Relaxed crystal structures

RbPt2S3 (R-3m), relaxed in r2SCAN+rVV10:
{"group": "R-3m", "cell": {"a": 7.055, "c": 19.832}, "sites": [["Rb", "6c", 0, 0, 0.1943], ["Pt", "3a", 0, 0, 0], ["Pt", "9e", 0.5, 0, 0], ["S", "18h", 0.1629, 0.8371, 0.6069]]}

Cs3RbO2 (R-3m), relaxed in r2SCAN+rVV10:
{"group": "R-3m", "cell": {"a": 8.289, "c": 18.799}, "sites": [["Rb", "6c", 0, 0, 0.2623], ["O", "3a", 0, 0, 0], ["O", "9e", 0.5, 0, 0], ["Cs", "18h", 0.5001, 0.4999, 0.2538]]}

Ge2I3Br (R-3m), relaxed in r2SCAN+rVV10:
{"group": "R-3m", "cell": {"a": 8.322, "c": 20.621}, "sites": [["Br", "6c", 0, 0, 0.26], ["Ge", "3a", 0, 0, 0], ["Ge", "9e", 0.5, 0, 0], ["I", "18h", 0.5012, 0.4988, 0.2467]]}

Sn2I3Br (R-3m), relaxed in r2SCAN+rVV10:
{"group": "R-3m", "cell": {"a": 8.851, "c": 20.954}, "sites": [["Br", "6c", 0, 0, 0.2575], ["Sn", "3a", 0, 0, 0], ["Sn", "9e", 0.5, 0, 0], ["I", "18h", 0.5012, 0.4988, 0.243]]}

Sn2SeS3 (R-3m), relaxed in r2SCAN+rVV10:
{"group": "R-3m", "cell": {"a": 7.401, "c": 18.381}, "sites": [["Se", "6c", 0, 0, 0.2453], ["Sn", "3a", 0, 0, 0], ["Sn", "9e", 0.5, 0, 0], ["S", "18h", 0.4996, 0.5004, 0.2545]]}

Hf2SeS3 (R-3m), relaxed in r2SCAN+rVV10:
{"group": "R-3m", "cell": {"a": 7.323, "c": 18.365}, "sites": [["Se", "6c", 0, 0, 0.2453], ["Hf", "3a", 0, 0, 0], ["Hf", "9e", 0.5, 0, 0], ["S", "18h", 0.4995, 0.5005, 0.2562]]}

Cs3NaO2 (R-3m), relaxed in r2SCAN+rVV10:
{"group": "R-3m", "cell": {"a": 7.923, "c": 19.728}, "sites": [["Na", "6c", 0, 0, 0.3025], ["O", "3a", 0, 0, 0], ["O", "9e", 0.5, 0, 0], ["Cs", "18h", 0.5045, 0.4955, 0.2512]]}

Cs3RbO2 (R-3m), relaxed in r2SCAN:
{"group": "R-3m", "cell": {"a": 8.388, "c": 19.703}, "sites": [["Rb", "6c", 0, 0, 0.2666], ["O", "3a", 0, 0, 0], ["O", "9e", 0.5, 0, 0], ["Cs", "18h", 0.5001, 0.4999, 0.2573]]}
